Relaxed structures: monolayer PtS2 on Ru(0001)

The learned potential PET-MAD placed the sheet on the contact. DFT then relaxed the sheet and the contact's outer planes.

The sheet on a slab of the contact (Pt7Ru60S14), relaxed in r2SCAN+rVV10:
81
Lattice="-1.7616 9.1538 0 -7.0466 -6.1025 0 0 0 27.2057" pbc="T T F"
Ru -6.166 -3.56 7.032
Ru -3.523 -3.051 7.032
Ru -5.285 -1.017 7.032
Ru -2.643 -0.508 7.032
Ru 0 0 7.032
Ru -7.047 1.017 7.032
Ru -4.404 1.526 7.032
Ru -1.762 2.034 7.032
Ru -6.166 3.56 7.032
Ru -3.523 4.068 7.032
Ru -0.881 4.577 7.032
Ru -2.642 6.611 7.032
Ru -4.698 -4.068 9.081
Ru -6.459 -2.034 9.081
Ru -3.817 -1.526 9.081
Ru -1.174 -1.017 9.081
Ru -5.578 0.509 9.081
Ru -2.936 1.017 9.081
Ru -0.294 1.526 9.081
Ru -7.34 2.543 9.081
Ru -4.698 3.051 9.081
Ru -2.055 3.56 9.081
Ru -3.817 5.594 9.081
Ru -1.174 6.103 9.081
Ru -6.166 -3.56 11.224
Ru -3.523 -3.051 11.224
Ru -5.285 -1.017 11.224
Ru -2.643 -0.508 11.224
Ru 0 0 11.224
Ru -7.047 1.017 11.224
Ru -4.404 1.526 11.224
Ru -1.762 2.034 11.224
Ru -6.166 3.56 11.224
Ru -3.523 4.068 11.224
Ru -0.881 4.577 11.224
Ru -2.642 6.611 11.224
Ru -4.698 -4.068 13.363
Ru -6.459 -2.034 13.363
Ru -3.817 -1.526 13.363
Ru -1.174 -1.017 13.363
Ru -5.578 0.509 13.363
Ru -2.936 1.017 13.363
Ru -0.294 1.526 13.363
Ru -7.34 2.543 13.363
Ru -4.698 3.051 13.363
Ru -2.055 3.56 13.363
Ru -3.817 5.594 13.363
Ru -1.174 6.103 13.363
Ru -6.15 -3.575 15.428
Ru -3.543 -3.057 15.428
Ru -7.906 -1.535 15.446
Ru -5.303 -1.007 15.42
Ru -7.049 1.04 15.446
Ru -6.16 3.58 15.428
Ru -3.505 4.079 15.42
Ru -2.661 6.597 15.446
Ru -1.761 9.133 15.42
Ru -2.667 -0.524 15.451
Ru -4.405 1.554 15.452
Ru -1.736 2.021 15.451
S -6.459 5.079 17.349
S -6.401 -0.978 17.492
S -8.285 2.052 17.489
S -2.922 5.01 17.492
S -2.937 -0.952 17.68
S -4.632 1.996 17.682
S -1.232 1.99 17.68
Pt -6.454 -5.1 18.837
Pt -4.703 -2.039 18.838
Pt -6.456 1.031 18.809
Pt -4.69 4.07 18.838
Pt -1.155 4.052 18.808
Pt -2.951 7.104 18.808
Pt -2.933 1.011 19.002
S -8.218 -0.006 20.038
S -6.428 -3.057 20.074
S -6.473 3.07 20.074
S -4.708 6.071 20.075
S -1.141 -0.106 20.162
S -4.798 0.017 20.163
S -2.86 3.123 20.162

The sheet on a slab of the contact (Pt7Ru72S14), relaxed in r2SCAN+rVV10:
93
Lattice="-1.7616 9.1538 0 -7.0466 -6.1025 0 0 0 29.3476" pbc="T T F"
Ru -4.698 -4.068 7.036
Ru -6.459 -2.034 7.036
Ru -3.817 -1.526 7.036
Ru -1.174 -1.017 7.036
Ru -5.578 0.509 7.036
Ru -2.936 1.017 7.036
Ru -0.294 1.526 7.036
Ru -7.34 2.543 7.036
Ru -4.698 3.051 7.036
Ru -2.055 3.56 7.036
Ru -3.817 5.594 7.036
Ru -1.174 6.103 7.036
Ru -6.166 -3.56 9.082
Ru -3.523 -3.051 9.082
Ru -5.285 -1.017 9.082
Ru -2.643 -0.508 9.082
Ru 0 0 9.082
Ru -7.047 1.017 9.082
Ru -4.404 1.526 9.082
Ru -1.762 2.034 9.082
Ru -6.166 3.56 9.082
Ru -3.523 4.068 9.082
Ru -0.881 4.577 9.082
Ru -2.642 6.611 9.082
Ru -4.698 -4.068 11.212
Ru -6.459 -2.034 11.212
Ru -3.817 -1.526 11.212
Ru -1.174 -1.017 11.212
Ru -5.578 0.509 11.212
Ru -2.936 1.017 11.212
Ru -0.294 1.526 11.212
Ru -7.34 2.543 11.212
Ru -4.698 3.051 11.212
Ru -2.055 3.56 11.212
Ru -3.817 5.594 11.212
Ru -1.174 6.103 11.212
Ru -6.166 -3.56 13.374
Ru -3.523 -3.051 13.374
Ru -5.285 -1.017 13.374
Ru -2.643 -0.508 13.374
Ru 0 0 13.374
Ru -7.047 1.017 13.374
Ru -4.404 1.526 13.374
Ru -1.762 2.034 13.374
Ru -6.166 3.56 13.374
Ru -3.523 4.068 13.374
Ru -0.881 4.577 13.374
Ru -2.642 6.611 13.374
Ru -4.698 -4.068 15.498
Ru -6.459 -2.034 15.498
Ru -3.817 -1.526 15.498
Ru -1.174 -1.017 15.498
Ru -5.578 0.509 15.498
Ru -2.936 1.017 15.498
Ru -0.294 1.526 15.498
Ru -7.34 2.543 15.498
Ru -4.698 3.051 15.498
Ru -2.055 3.56 15.498
Ru -3.817 5.594 15.498
Ru -1.174 6.103 15.498
Ru -6.169 -3.538 17.569
Ru -3.524 -3.025 17.586
Ru -5.28 -0.994 17.552
Ru -2.624 -0.497 17.551
Ru -7.029 1.001 17.553
Ru -4.427 1.518 17.553
Ru -1.779 2.02 17.569
Ru -8.788 3.042 17.569
Ru -6.185 3.569 17.551
Ru -3.546 4.054 17.585
Ru -0.88 4.554 17.551
Ru -2.619 6.598 17.585
S -5.579 0.502 19.5
S -7.402 -2.527 19.639
S -2.043 0.436 19.642
S -7.287 3.596 19.641
S -3.756 -2.581 19.825
S -3.818 3.62 19.823
S -2.112 6.569 19.823
Pt -5.578 -3.546 20.962
Pt -7.334 -0.521 20.983
Pt -3.814 -0.507 20.984
Pt -5.585 2.533 20.983
Pt -2.072 2.524 20.961
Pt -2.036 8.629 20.962
Pt -3.816 5.587 21.144
S -5.592 -1.505 22.22
S -7.309 1.516 22.22
S -3.832 1.495 22.22
S -0.293 1.519 22.191
S -1.985 -1.46 22.306
S -2.025 4.474 22.306
S -5.675 4.592 22.306
